Relaxed structures from a DFT study of the Σ7 (321)[-111] symmetric tilt grain boundary in CsCl-type NiAl

They can include metastable forms and reference structures, such as a clean host or a free molecule. Learned potentials proposed many of the starting structures, and made any amorphous part.

One form of the boundary (34 Al and 34 Ni atoms), relaxed in r2SCAN:
68
Lattice="4.9602 0 0 1.6534 6.1864 0 0 0 26.4882" pbc="T T T"
Ni 4.903 4.316 0.545
Al 2.414 4.336 0.575
Ni 4.834 0.342 1.338
Al 2.369 0.354 1.286
Ni 1.57 2.602 2.129
Al 4.051 2.561 2.086
Ni 3.307 4.762 2.855
Al 5.746 4.792 2.907
Ni 3.122 0.781 3.537
Al 0.701 0.731 3.569
Ni 4.923 3.028 4.351
Al 2.439 3.127 4.422
Al 4.17 5.168 5.356
Ni 1.609 1.249 5.663
Al 4.081 1.201 5.661
Ni 1.775 5.234 5.811
Ni 3.324 3.211 6.731
Al 5.755 3.243 6.699
Al 2.545 1.021 7.805
Ni 5.031 1.065 7.801
Al 2.524 4.946 8.268
Ni 5.007 4.901 8.375
Al 0.963 2.744 9.319
Ni 3.489 2.782 9.252
Ni 1.697 0.471 9.957
Al 4.193 0.503 9.979
Ni 1.775 4.512 10.709
Al 4.243 4.517 10.738
Al 2.576 2.29 11.5
Ni 5.042 2.298 11.545
Al 0.906 0.082 12.273
Ni 3.383 0.087 12.255
Ni 3.39 4.061 13.042
Al 5.875 4.077 13.043
Ni 1.711 1.871 13.789
Al 4.199 1.85 13.819
Al 4.244 5.832 14.53
Ni 1.78 5.844 14.582
Al 2.563 3.625 15.331
Ni 5.043 3.585 15.373
Ni 3.307 1.424 16.099
Al 0.867 1.394 16.151
Ni 3.491 5.406 16.781
Al 5.912 5.455 16.813
Ni 1.691 3.158 17.596
Al 4.175 3.06 17.667
Al 2.444 1.019 18.6
Ni 5.005 4.937 18.907
Al 2.533 4.985 18.905
Ni 4.839 0.953 19.055
Al 0.858 2.944 19.943
Ni 3.29 2.975 19.975
Ni 1.583 5.121 21.045
Al 4.069 5.166 21.049
Al 4.09 1.241 21.513
Ni 1.607 1.285 21.619
Ni 3.125 3.404 22.497
Al 5.65 3.442 22.563
Al 2.42 5.684 23.223
Ni 4.916 5.715 23.201
Al 2.371 1.67 23.982
Ni 4.839 1.674 23.953
Al 4.037 3.897 24.744
Ni 1.571 3.888 24.789
Ni 3.231 6.1 25.499
Al 5.707 6.104 25.517
Al 0.738 2.11 26.287
Ni 3.223 2.126 26.286

One form of the boundary (32 Al and 32 Ni atoms), relaxed in r2SCAN:
64
Lattice="4.9602 0 0 1.6534 6.1864 0 0 0 24.9861" pbc="T T T"
Al 1.575 3.22 0.395
Ni 4.067 3.211 0.401
Al 3.205 5.442 1.132
Ni 5.677 5.41 1.164
Al 3.215 1.451 1.922
Ni 0.736 1.502 1.98
Ni 2.465 3.661 2.681
Al 4.903 3.697 2.744
Al 6.472 5.814 3.415
Ni 3.931 5.875 3.387
Ni 4.073 1.932 4.184
Al 1.591 2.043 4.269
Al 3.321 4.077 5.194
Al 3.236 0.111 5.508
Ni 0.762 0.164 5.509
Ni 5.892 4.149 5.695
Al 4.898 2.152 6.543
Ni 2.469 2.12 6.575
Al 3.352 6.115 7.649
Ni 5.837 6.161 7.651
Al 1.68 3.85 8.127
Ni 4.161 3.813 8.225
Ni 2.657 1.682 9.1
Al 5.096 1.655 9.163
Ni 2.511 5.559 9.803
Al 5.007 5.586 9.832
Ni 0.945 3.416 10.582
Al 3.409 3.418 10.59
Al 1.749 1.186 11.35
Ni 4.218 1.188 11.366
Al 1.73 5.174 12.143
Ni 4.203 5.164 12.118
Ni 2.547 2.975 12.894
Al 5.039 2.966 12.888
Al 3.408 0.744 13.625
Ni 0.937 0.776 13.657
Al 3.398 4.735 14.415
Ni 5.878 4.685 14.473
Al 1.71 2.49 15.237
Ni 4.149 2.525 15.174
Ni 2.683 0.312 15.88
Al 0.141 0.373 15.908
Ni 2.541 4.254 16.678
Al 5.023 4.144 16.762
Al 3.292 2.109 17.687
Ni 5.852 6.023 18.002
Al 3.378 6.075 18.001
Ni 0.722 2.037 18.188
Al 1.715 4.034 19.036
Ni 4.145 4.066 19.068
Ni 0.776 0.025 20.144
Al 3.261 0.072 20.142
Al 4.933 2.336 20.62
Ni 2.453 2.374 20.718
Ni 3.957 4.504 21.593
Al 1.518 4.531 21.656
Al 1.607 0.6 22.325
Ni 4.103 0.628 22.296
Al 3.204 2.768 23.083
Ni 5.668 2.771 23.075
Al 4.865 5.001 23.843
Ni 2.395 4.998 23.859
Ni 2.41 1.023 24.611
Al 4.883 1.012 24.636

One form of the boundary (32 Al and 32 Ni atoms), relaxed in r2SCAN:
64
Lattice="4.9602 0 0 1.6534 6.1864 0 0 0 25.1526" pbc="T T T"
Al 2.896 4.193 0.042
Ni 5.38 4.2 0.051
Ni 0.425 0.207 0.785
Al 2.899 0.222 0.79
Al 4.51 2.426 1.511
Ni 2.03 2.424 1.583
Al 1.267 4.654 2.341
Ni 3.748 4.666 2.378
Al 1.28 0.67 3.091
Ni 3.769 0.655 3.071
Ni 5.223 2.89 3.712
Al 2.756 2.84 3.879
Ni 2.23 5.174 4.623
Al 4.707 5.1 4.739
Al 4.704 1.167 5.364
Ni 1.222 3.25 5.908
Ni 3.702 3.25 5.956
Al 2.224 1.167 6.501
Al 2.227 5.1 7.126
Ni 4.71 5.174 7.241
Al 5.236 2.84 7.985
Ni 2.743 2.89 8.153
Ni 1.288 0.655 8.794
Al 3.76 0.67 8.774
Ni 1.268 4.666 9.486
Al 3.747 4.654 9.523
Ni 4.51 2.424 10.281
Al 2.03 2.426 10.354
Al 0.419 0.222 11.075
Ni 2.905 0.207 11.079
Ni 2.9 4.2 11.813
Al 5.376 4.193 11.823
Ni 1.233 1.987 12.627
Al 3.718 1.994 12.618
Al 3.715 5.965 13.366
Ni 6.189 5.979 13.362
Al 2.104 3.76 14.087
Ni 4.584 3.762 14.159
Al 5.347 1.533 14.918
Ni 2.866 1.52 14.955
Ni 2.845 5.531 15.647
Al 5.334 5.516 15.667
Ni 1.391 3.296 16.288
Al 3.858 3.347 16.455
Ni 4.384 1.013 17.199
Al 1.906 1.086 17.315
Al 1.909 5.019 17.94
Ni 2.912 2.937 18.532
Ni 5.392 2.937 18.485
Al 4.389 5.019 19.077
Al 4.386 1.086 19.702
Ni 1.903 1.013 19.818
Al 1.378 3.347 20.562
Ni 3.871 3.296 20.729
Al 2.854 5.516 21.35
Ni 5.325 5.531 21.37
Al 2.867 1.533 22.099
Ni 5.346 1.52 22.062
Ni 2.104 3.762 22.858
Al 4.584 3.76 22.93
Ni 3.709 5.979 23.655
Al 6.195 5.965 23.651
Al 1.238 1.994 24.399
Ni 3.714 1.987 24.39

One form of the boundary (64 Al and 64 Ni atoms), relaxed in r2SCAN:
128
Lattice="9.9204 0 0 1.6534 6.1864 0 0 0 24.9862" pbc="T T T"
Ni 4.966 3.318 0.345
Al 2.49 3.331 0.381
Al 7.443 3.327 0.364
Ni 9.934 3.311 0.368
Ni 1.596 5.51 1.126
Al 4.094 5.512 1.085
Ni 6.558 5.509 1.144
Al 9.061 5.527 1.091
Al 9.098 1.545 1.917
Ni 1.64 1.563 1.862
Al 4.149 1.57 1.896
Ni 6.621 1.589 1.901
Ni 8.324 3.756 2.641
Ni 3.381 3.781 2.743
Al 5.812 3.785 2.724
Al 10.776 3.771 2.701
Ni 4.864 5.968 3.315
Al 2.415 5.936 3.357
Al 7.394 5.917 3.363
Ni 9.823 5.913 3.365
Al 2.531 2.01 4.09
Ni 5.055 2.021 4.155
Al 7.487 2.089 4.159
Ni 10.002 2.067 4.19
Ni 1.711 4.093 5.111
Al 4.138 0.189 5.447
Al 4.175 4.087 5.415
Ni 1.666 0.212 5.454
Ni 6.626 0.212 5.463
Al 9.098 0.189 5.47
Al 9.136 4.087 5.502
Ni 6.672 4.093 5.806
Ni 5.041 2.067 6.727
Al 7.492 2.01 6.827
Ni 10.015 2.021 6.762
Al 2.526 2.089 6.758
Al 2.434 5.917 7.554
Ni 4.863 5.913 7.551
Al 7.375 5.936 7.56
Ni 9.824 5.968 7.602
Al 5.816 3.771 8.216
Ni 8.341 3.781 8.174
Al 10.772 3.785 8.193
Ni 3.364 3.756 8.276
Al 4.137 1.545 9
Ni 1.661 1.589 9.015
Al 9.11 1.57 9.021
Ni 6.601 1.563 9.055
Ni 1.597 5.509 9.773
Al 4.101 5.527 9.826
Ni 6.556 5.51 9.791
Al 9.054 5.512 9.832
Ni 4.974 3.311 10.548
Al 7.45 3.331 10.535
Al 2.483 3.327 10.553
Ni 9.926 3.318 10.572
Al 0.823 1.101 11.31
Ni 3.3 1.124 11.296
Al 5.776 1.094 11.326
Ni 8.262 1.127 11.292
Ni 3.314 5.062 12.114
Al 5.79 5.086 12.1
Ni 8.272 5.06 12.118
Al 10.758 5.093 12.084
Ni 6.608 2.868 12.838
Ni 1.64 2.875 12.861
Al 4.131 2.859 12.857
Al 9.083 2.856 12.875
Al 2.512 0.659 13.584
Ni 5.016 0.678 13.637
Al 7.48 0.674 13.578
Ni 9.978 0.676 13.619
Al 2.476 4.642 14.41
Ni 4.953 4.597 14.395
Al 7.424 4.617 14.389
Ni 9.933 4.623 14.355
Ni 3.249 2.43 15.134
Al 0.797 2.416 15.194
Al 5.762 2.402 15.217
Ni 8.193 2.405 15.236
Ni 6.71 0.219 15.808
Al 9.159 0.251 15.85
Ni 1.751 0.273 15.859
Al 4.18 0.269 15.856
Ni 6.519 4.166 16.648
Al 9.042 4.176 16.583
Ni 1.572 4.119 16.683
Al 4.087 4.097 16.652
Ni 9.862 2.093 17.604
Al 7.398 2.099 17.908
Al 7.436 5.997 17.94
Ni 9.908 5.974 17.947
Al 2.438 2.099 17.995
Al 2.476 5.997 17.963
Ni 4.948 5.974 17.956
Ni 4.902 2.093 18.299
Ni 6.532 4.119 19.22
Al 9.047 4.097 19.251
Ni 1.559 4.166 19.255
Al 4.082 4.176 19.32
Ni 6.711 0.273 20.044
Al 9.14 0.269 20.047
Ni 1.75 0.219 20.095
Al 4.199 0.251 20.053
Al 0.802 2.402 20.686
Ni 3.233 2.405 20.667
Al 5.758 2.416 20.709
Ni 8.209 2.43 20.769
Al 2.464 4.617 21.514
Ni 4.973 4.623 21.548
Al 7.436 4.642 21.493
Ni 9.913 4.597 21.508
Al 2.52 0.674 22.325
Ni 5.018 0.676 22.284
Al 7.473 0.659 22.319
Ni 9.976 0.678 22.266
Al 4.123 2.856 23.028
Ni 6.6 2.875 23.042
Al 9.091 2.859 23.046
Ni 1.647 2.868 23.065
Ni 3.311 5.06 23.785
Al 5.798 5.093 23.819
Ni 8.274 5.062 23.789
Al 10.75 5.086 23.803
Al 0.816 1.094 24.577
Ni 3.302 1.127 24.611
Al 5.784 1.101 24.593
Ni 8.26 1.124 24.607

One form of the boundary (60 Al and 60 Ni atoms), relaxed in r2SCAN:
120
Lattice="4.9602 0 0 -1.6534 12.3729 0 0 0 23.43" pbc="T T T"
Ni -0.817 9.939 0.312
Al 1.676 9.907 0.298
Al 0.064 3.752 0.396
Ni 2.526 3.776 0.396
Ni 0.903 12.114 1.101
Al -1.572 12.159 1.092
Ni -0.717 5.957 1.229
Al 1.759 5.971 1.224
Al 1.75 1.993 1.923
Ni 4.233 1.982 1.902
Ni 0.929 8.153 1.922
Al 3.406 8.159 1.961
Al 0.048 10.37 2.618
Ni 2.533 10.394 2.594
Ni 0.879 4.22 2.706
Al 3.369 4.197 2.69
Ni 0.899 0.209 3.388
Al 3.383 0.195 3.407
Al 0.083 6.41 3.598
Ni 2.583 6.433 3.666
Al 1.734 8.71 4.134
Al 0.096 2.411 4.188
Ni 2.613 2.392 4.217
Ni -0.765 8.673 4.201
Al 3.31 10.825 4.902
Al 1.687 4.477 4.97
Ni 4.119 4.489 4.98
Ni 0.791 10.764 4.955
Al 1.771 0.672 5.603
Ni 4.284 0.705 5.673
Ni 3.972 6.915 5.907
Al 1.525 6.934 5.974
Ni 2.495 9.086 6.471
Ni 0.853 2.765 6.577
Al 3.331 2.772 6.755
Al -0.03 9.107 6.802
Al 0.009 5.034 7.117
Ni 2.525 5.051 7.122
Al 1.665 11.319 7.08
Ni -0.822 11.4 7.061
Ni 4.182 0.994 8.236
Ni 0.7 7.191 8.231
Al 3.209 7.259 8.212
Al 1.656 1.047 8.259
Al 1.572 5.108 9.249
Al 3.224 11.206 9.192
Ni 0.694 11.27 9.224
Ni 4.026 5.136 9.268
Al 0.013 2.89 9.609
Ni 2.557 2.896 9.572
Al 1.576 9.035 9.648
Ni -0.861 9.014 9.78
Ni 0.795 0.716 10.538
Al 3.278 0.706 10.528
Al -0.061 6.881 10.628
Ni 2.43 6.924 10.587
Ni 2.312 10.767 11.335
Ni 0.657 4.634 11.405
Al 3.178 4.641 11.406
Al -0.126 10.798 11.386
Ni 4.124 2.434 12.027
Al 1.631 2.466 12.013
Ni 0.781 8.597 12.111
Al 3.243 8.621 12.111
Al 4.879 0.214 12.807
Ni 2.404 0.259 12.816
Al 1.548 6.402 12.939
Ni 4.024 6.415 12.944
Ni 2.378 4.22 13.637
Ni -0.926 10.391 13.617
Al 1.557 10.379 13.638
Al -0.099 4.214 13.676
Ni 0.774 1.979 14.309
Al 3.259 2.003 14.333
Al -0.062 8.176 14.405
Ni 2.428 8.153 14.421
Al -0.077 12.178 15.122
Ni 2.407 12.164 15.103
Al 3.224 5.963 15.313
Ni 0.724 5.94 15.381
Al 1.573 3.663 15.849
Ni 4.072 3.7 15.915
Ni 0.694 9.981 15.932
Al 3.211 9.962 15.903
Al -0.003 1.548 16.617
Ni 2.516 1.609 16.67
Ni -0.813 7.884 16.695
Al 1.62 7.896 16.685
Al 1.536 11.701 17.318
Ni -0.977 11.668 17.388
Ni -0.665 5.458 17.622
Al 1.781 5.438 17.689
Ni 0.812 3.287 18.186
Ni 2.454 9.608 18.292
Al 3.337 3.265 18.517
Al -0.024 9.601 18.47
Ni 4.129 0.973 18.776
Al 1.642 1.054 18.795
Ni 0.782 7.322 18.837
Al 3.298 7.338 18.832
Al 0.098 5.114 19.927
Ni 2.606 5.182 19.946
Al 1.651 11.326 19.974
Ni -0.875 11.379 19.951
Ni 2.613 1.103 20.939
Al 0.083 1.167 20.907
Ni -0.719 7.237 20.983
Al 1.735 7.265 20.964
Ni 0.75 9.477 21.287
Al 3.294 9.482 21.324
Al 1.731 3.338 21.363
Ni 4.168 3.359 21.495
Al 0.029 11.667 22.243
Ni 0.876 5.449 22.302
Al 3.368 5.492 22.343
Ni 2.512 11.657 22.253
Ni 0.995 1.606 23.05
Al 3.433 1.575 23.101
Al 0.129 7.732 23.121
Ni 2.649 7.739 23.12

The boundary's supercell (102 Al and 102 Ni atoms), relaxed in r2SCAN:
204
Lattice="8.267 -6.1864 0 6.6136 6.1864 0 0 0 26.4882" pbc="T T T"
Ni 3.254 -1.875 0.543
Ni 8.214 -1.875 0.543
Ni 4.907 4.312 0.543
Al 5.725 -1.855 0.572
Al 10.685 -1.855 0.572
Al 7.378 4.332 0.572
Ni 8.146 -5.847 1.336
Al 2.374 0.349 1.284
Ni 4.84 0.339 1.337
Al 7.334 0.35 1.284
Ni 9.8 0.339 1.336
Al 12.294 0.35 1.284
Ni 4.878 -3.59 2.125
Al 7.359 -3.63 2.085
Ni 9.839 -3.59 2.125
Al 4.053 2.557 2.085
Ni 6.532 2.596 2.124
Al 9.013 2.557 2.085
Ni 6.615 -1.429 2.849
Al 4.096 -1.397 2.905
Al 9.056 -1.397 2.905
Ni 11.575 -1.429 2.85
Al 5.75 4.789 2.906
Ni 8.268 4.758 2.851
Ni 3.123 0.776 3.537
Ni 8.083 0.776 3.537
Ni 13.043 0.776 3.537
Al 8.969 -5.457 3.567
Al 5.662 0.728 3.568
Al 10.622 0.728 3.568
Ni 9.885 3.029 4.35
Ni 8.232 -3.157 4.35
Al 5.747 -3.064 4.419
Al 10.707 -3.066 4.418
Ni 4.925 3.03 4.35
Al 7.401 3.12 4.417
Al 2.516 -1.02 5.356
Al 7.473 -1.02 5.354
Al 12.434 -1.02 5.354
Al 7.388 -4.986 5.66
Ni 1.608 1.247 5.662
Al 4.081 1.2 5.659
Ni 6.568 1.248 5.662
Al 9.041 1.2 5.66
Ni 11.528 1.247 5.662
Ni 5.077 -0.957 5.802
Ni 10.036 -0.959 5.791
Ni 6.729 5.227 5.784
Ni 6.631 -2.974 6.731
Ni 11.591 -2.974 6.73
Al 4.102 -2.946 6.697
Al 9.063 -2.945 6.696
Al 5.756 3.243 6.696
Ni 8.284 3.212 6.729
Ni 8.332 -5.114 7.8
Al 2.541 1.025 7.804
Al 7.5 1.024 7.804
Al 12.461 1.025 7.804
Ni 5.026 1.072 7.801
Ni 9.986 1.071 7.8
Al 5.823 -1.236 8.264
Al 10.783 -1.236 8.262
Al 7.476 4.951 8.26
Ni 3.345 -1.284 8.366
Ni 8.305 -1.284 8.368
Ni 13.265 -1.284 8.368
Ni 6.789 -3.4 9.253
Al 9.225 -3.436 9.318
Al 10.878 2.75 9.318
Ni 3.483 2.786 9.252
Al 5.918 2.75 9.317
Ni 8.443 2.787 9.252
Ni 1.689 0.477 9.955
Al 4.186 0.506 9.976
Ni 6.65 0.478 9.956
Al 9.146 0.506 9.976
Ni 11.61 0.477 9.956
Al 14.106 0.506 9.976
Al 2.584 -1.664 10.735
Ni 5.077 -1.669 10.707
Al 7.544 -1.664 10.735
Ni 10.038 -1.669 10.707
Al 12.504 -1.664 10.735
Ni 6.731 4.517 10.706
Al 5.878 -3.892 11.499
Ni 8.343 -3.884 11.542
Al 2.572 2.295 11.499
Ni 5.037 2.303 11.542
Al 7.532 2.295 11.499
Ni 9.996 2.303 11.542
Al 0.9 0.087 12.272
Ni 3.376 0.091 12.252
Al 5.86 0.087 12.272
Ni 8.336 0.091 12.252
Al 10.82 0.087 12.272
Ni 13.296 0.091 12.252
Al 4.219 -2.105 13.041
Ni 6.696 -2.12 13.039
Al 9.179 -2.105 13.04
Ni 11.656 -2.12 13.039
Al 5.872 4.081 13.04
Ni 8.349 4.066 13.039
Al 7.502 -4.332 13.817
Ni 9.973 -4.312 13.787
Al 4.196 1.855 13.816
Ni 6.667 1.875 13.787
Al 9.156 1.855 13.816
Ni 11.627 1.875 13.787
Al 2.586 -0.35 14.528
Al 7.547 -0.35 14.528
Al 12.507 -0.349 14.528
Ni 5.081 -0.339 14.581
Ni 10.04 -0.339 14.581
Ni 6.734 5.847 14.58
Al 5.868 -2.557 15.329
Al 10.828 -2.557 15.329
Al 7.521 3.63 15.329
Ni 8.349 -2.596 15.369
Ni 5.042 3.59 15.369
Ni 10.002 3.59 15.369
Ni 6.613 -4.758 16.095
Al 9.131 -4.789 16.15
Ni 3.306 1.429 16.094
Al 5.824 1.397 16.149
Ni 8.266 1.429 16.093
Al 10.785 1.397 16.149
Ni 1.837 -0.776 16.781
Ni 6.797 -0.776 16.781
Ni 11.757 -0.776 16.781
Al 4.258 -0.728 16.812
Al 9.218 -0.728 16.812
Al 5.912 5.457 16.812
Ni 4.995 -3.029 17.594
Ni 9.955 -3.03 17.594
Ni 6.649 3.157 17.594
Al 7.48 -3.12 17.661
Al 4.173 3.066 17.662
Al 9.134 3.064 17.663
Al 2.447 1.02 18.599
Al 7.407 1.02 18.598
Al 12.364 1.02 18.6
Ni 3.352 -1.247 18.906
Al 5.839 -1.2 18.904
Ni 8.313 -1.248 18.906
Al 10.799 -1.2 18.904
Ni 13.273 -1.247 18.906
Al 7.493 4.986 18.904
Ni 8.151 -5.227 19.029
Ni 4.845 0.959 19.035
Ni 9.804 0.957 19.046
Al 9.125 -3.243 19.94
Al 5.818 2.945 19.94
Al 10.778 2.946 19.941
Ni 6.597 -3.212 19.973
Ni 3.289 2.974 19.974
Ni 8.249 2.974 19.975
Ni 4.895 -1.071 21.045
Ni 9.855 -1.072 21.045
Al 2.42 -1.025 21.048
Al 7.38 -1.024 21.048
Al 12.34 -1.025 21.048
Ni 6.548 5.114 21.044
Al 7.405 -4.951 21.504
Al 4.098 1.236 21.506
Al 9.058 1.236 21.508
Ni 1.615 1.284 21.613
Ni 6.575 1.284 21.612
Ni 11.536 1.284 21.611
Ni 6.438 -2.787 22.496
Ni 11.398 -2.786 22.496
Ni 8.091 3.4 22.497
Al 8.963 -2.75 22.562
Al 4.003 -2.75 22.562
Al 5.656 3.436 22.562
Al 0.774 -0.506 23.221
Ni 3.271 -0.477 23.2
Al 5.735 -0.506 23.221
Ni 8.231 -0.478 23.2
Al 10.695 -0.506 23.221
Ni 13.191 -0.477 23.2
Ni 8.15 -4.517 23.95
Al 2.377 1.664 23.979
Ni 4.843 1.669 23.951
Al 7.337 1.664 23.979
Ni 9.803 1.669 23.951
Al 12.297 1.664 23.979
Al 7.349 -2.295 24.743
Al 12.309 -2.295 24.743
Al 9.002 3.892 24.743
Ni 4.884 -2.303 24.786
Ni 9.844 -2.303 24.786
Ni 6.538 3.884 24.786
Ni 1.584 -0.091 25.496
Al 4.061 -0.087 25.516
Ni 6.544 -0.091 25.496
Al 9.021 -0.087 25.516
Ni 11.505 -0.091 25.496
Al 13.981 -0.087 25.516
Ni 6.531 -4.066 26.283
Al 9.008 -4.081 26.284
Ni 3.225 2.12 26.283
Al 5.702 2.105 26.284
Ni 8.185 2.12 26.283
Al 10.662 2.105 26.285

The cleaved cell (34 Al and 34 Ni atoms), relaxed in r2SCAN:
68
Lattice="4.9602 0 0 1.6534 6.1864 0 0 0 39.4882" pbc="T T F"
Al 2.554 0.944 7.056
Ni 4.988 0.888 7.216
Al 2.59 4.933 7.683
Ni 5.064 5.01 7.882
Al 0.931 2.768 8.388
Ni 3.441 2.775 8.506
Ni 1.729 0.557 9.341
Al 4.218 0.542 9.361
Ni 1.76 4.481 10.028
Al 4.231 4.513 10.057
Al 2.596 2.308 10.801
Ni 5.09 2.313 10.825
Al 0.914 0.082 11.597
Ni 3.392 0.085 11.599
Ni 3.402 4.056 12.339
Al 5.887 4.077 12.363
Ni 1.737 1.876 13.105
Al 4.225 1.857 13.118
Al 4.251 5.828 13.852
Ni 1.782 5.853 13.896
Al 2.581 3.63 14.641
Ni 5.06 3.582 14.686
Ni 3.326 1.426 15.401
Al 0.89 1.392 15.458
Ni 3.509 5.399 16.098
Al 5.93 5.456 16.131
Ni 1.722 3.149 16.903
Al 4.202 3.04 16.985
Al 2.469 1.008 17.909
Ni 5.026 4.92 18.22
Al 2.555 4.973 18.221
Ni 4.858 0.933 18.425
Al 0.89 2.933 19.259
Ni 3.32 2.967 19.298
Ni 1.608 5.109 20.364
Al 4.093 5.164 20.362
Al 4.11 1.235 20.846
Ni 1.628 1.28 20.95
Ni 3.141 3.405 21.812
Al 5.665 3.436 21.881
Al 2.441 5.685 22.548
Ni 4.939 5.706 22.521
Al 2.386 1.667 23.305
Ni 4.851 1.674 23.28
Ni 1.586 3.899 24.096
Al 4.05 3.897 24.067
Ni 3.252 6.094 24.84
Al 5.722 6.106 24.844
Al 0.741 2.116 25.585
Ni 3.225 2.122 25.601
Al 2.413 4.339 26.382
Ni 4.893 4.337 26.363
Al 2.403 0.361 27.136
Ni 4.876 0.36 27.153
Ni 1.545 2.568 27.869
Al 4.037 2.566 27.886
Ni 3.252 4.793 28.684
Al 5.72 4.785 28.682
Al 0.746 0.806 29.43
Ni 3.239 0.774 29.452
Al 2.378 3.015 30.119
Ni 4.851 3.03 30.146
Ni 1.611 5.247 30.984
Al 4.061 5.244 31.102
Ni 1.582 1.297 31.602
Al 4.069 1.217 31.803
Ni 3.156 3.356 32.265
Al 5.683 3.418 32.432
